Relaxed structures from a DFT study of Rh on Pt's site in free-standing monolayer 1T-PtSe2

They can include metastable forms and reference structures, such as a clean host or a free molecule. Learned potentials proposed many of the starting structures, and made any amorphous part.

A slab (Pt24RhSe50, net moment 1 μB), relaxed in rev-vdW-DF2:
75
Lattice="18.5935 0 0 -9.2967 16.1024 0 0 0 19" pbc="T T F"
Se 16.75 1.121 8.125
Se 1.806 1.052 8.194
Se 5.569 1.066 8.183
Se 9.313 1.067 8.187
Se 13.051 1.075 8.178
Se -0.003 4.307 8.159
Se 3.714 4.283 8.178
Se 7.435 4.279 8.19
Se 11.154 4.289 8.184
Se 14.858 4.323 8.154
Se -1.868 7.529 8.17
Se 1.859 7.517 8.173
Se 5.576 7.501 8.18
Se 9.29 7.505 8.187
Se 13.003 7.523 8.178
Se -3.731 10.743 8.171
Se 0 10.744 8.168
Se 3.726 10.738 8.182
Se 7.432 10.724 8.189
Se 11.14 10.735 8.183
Se -5.609 13.958 8.175
Se -1.861 13.961 8.17
Se 1.882 13.959 8.174
Se 5.609 13.956 8.187
Se 9.257 13.965 8.186
Pt 3.679 -0.001 9.498
Pt 7.437 -0.001 9.503
Pt 11.192 0 9.504
Pt 14.936 0.002 9.504
Pt -1.867 3.239 9.469
Pt 1.831 3.207 9.491
Pt 5.565 3.209 9.511
Pt 9.301 3.212 9.513
Pt 13.03 3.222 9.497
Pt -0.006 6.448 9.492
Pt 3.709 6.43 9.502
Pt 7.432 6.427 9.511
Pt 11.154 6.437 9.509
Pt -3.725 6.456 9.498
Pt 5.573 9.647 9.509
Pt -1.864 9.675 9.495
Pt 1.858 9.666 9.497
Pt 9.291 9.652 9.513
Pt 13.006 9.671 9.504
Pt -3.732 12.892 9.491
Pt 0.005 12.89 9.492
Pt 3.736 12.883 9.511
Pt 7.436 12.866 9.536
Pt 11.13 12.89 9.508
Rh 9.204 16.1 9.49
Se -0.044 2.13 10.807
Se 3.686 2.141 10.824
Se 7.433 2.14 10.834
Se 11.176 2.144 10.834
Se 14.901 2.15 10.82
Se -1.865 5.378 10.817
Se 1.843 5.362 10.82
Se 5.565 5.358 10.834
Se 9.295 5.359 10.837
Se 13.021 5.366 10.825
Se -3.72 8.602 10.827
Se -0.005 8.597 10.818
Se 3.706 8.579 10.828
Se 7.43 8.573 10.836
Se 11.156 8.585 10.833
Se -5.582 11.82 10.825
Se -1.862 11.824 10.815
Se 1.859 11.814 10.822
Se 9.298 11.794 10.845
Se -7.494 15.049 10.8
Se -3.73 15.035 10.819
Se 0.016 15.035 10.82
Se 3.755 15.029 10.829
Se 5.565 11.782 10.853
Se 7.456 14.985 10.875

A slab (Pt24RhSe50, charge -1), relaxed in rev-vdW-DF2:
75
Lattice="18.5935 0 0 -9.2967 16.1024 0 0 0 19" pbc="T T F"
Se 1.845 1.065 8.192
Se 5.584 1.08 8.177
Se 9.297 1.082 8.177
Se 13.01 1.08 8.175
Se 16.748 1.066 8.191
Se 0 4.284 8.179
Se 3.727 4.295 8.176
Se 7.44 4.295 8.189
Se 11.153 4.296 8.188
Se 14.867 4.295 8.175
Se -1.864 7.509 8.167
Se 1.864 7.509 8.167
Se 5.585 7.51 8.177
Se 9.297 7.511 8.189
Se 13.008 7.51 8.177
Se -3.725 10.734 8.167
Se 0 10.735 8.158
Se 3.725 10.734 8.166
Se 7.441 10.727 8.175
Se 11.153 10.727 8.176
Se -5.587 13.961 8.179
Se -1.862 13.962 8.167
Se 1.861 13.962 8.166
Se 5.587 13.961 8.177
Se 9.297 13.974 8.19
Rh 0 0.001 9.501
Pt 3.713 0 9.502
Pt 7.437 0 9.501
Pt 11.156 0 9.5
Pt 14.881 0 9.5
Pt -1.856 3.216 9.501
Pt 1.857 3.215 9.501
Pt 5.575 3.219 9.509
Pt 9.297 3.22 9.513
Pt 13.019 3.219 9.508
Pt -3.719 6.441 9.5
Pt 0 6.438 9.492
Pt 3.719 6.441 9.5
Pt 7.437 6.441 9.513
Pt 11.156 6.441 9.513
Pt -5.578 9.662 9.5
Pt -1.86 9.662 9.487
Pt 1.86 9.661 9.487
Pt 5.578 9.662 9.5
Pt 9.297 9.665 9.509
Pt -7.441 12.888 9.501
Pt -3.722 12.884 9.492
Pt 0 12.882 9.487
Pt 3.722 12.884 9.491
Pt 7.441 12.888 9.5
Se 0 2.131 10.811
Se 3.71 2.142 10.824
Se 7.436 2.141 10.834
Se 11.159 2.141 10.833
Se 14.883 2.142 10.822
Se -1.856 5.376 10.825
Se 1.856 5.376 10.825
Se 5.572 5.369 10.834
Se 9.297 5.367 10.842
Se 13.022 5.368 10.833
Se -3.712 8.592 10.822
Se 0 8.591 10.811
Se 3.712 8.592 10.822
Se 7.433 8.593 10.833
Se 11.16 8.593 10.834
Se -5.569 11.807 10.825
Se -1.856 11.807 10.812
Se 1.857 11.807 10.811
Se 5.569 11.807 10.824
Se 9.297 11.819 10.822
Se -7.453 15.038 10.812
Se -3.713 15.022 10.826
Se 0 15.021 10.823
Se 3.713 15.022 10.824
Se 7.452 15.038 10.81
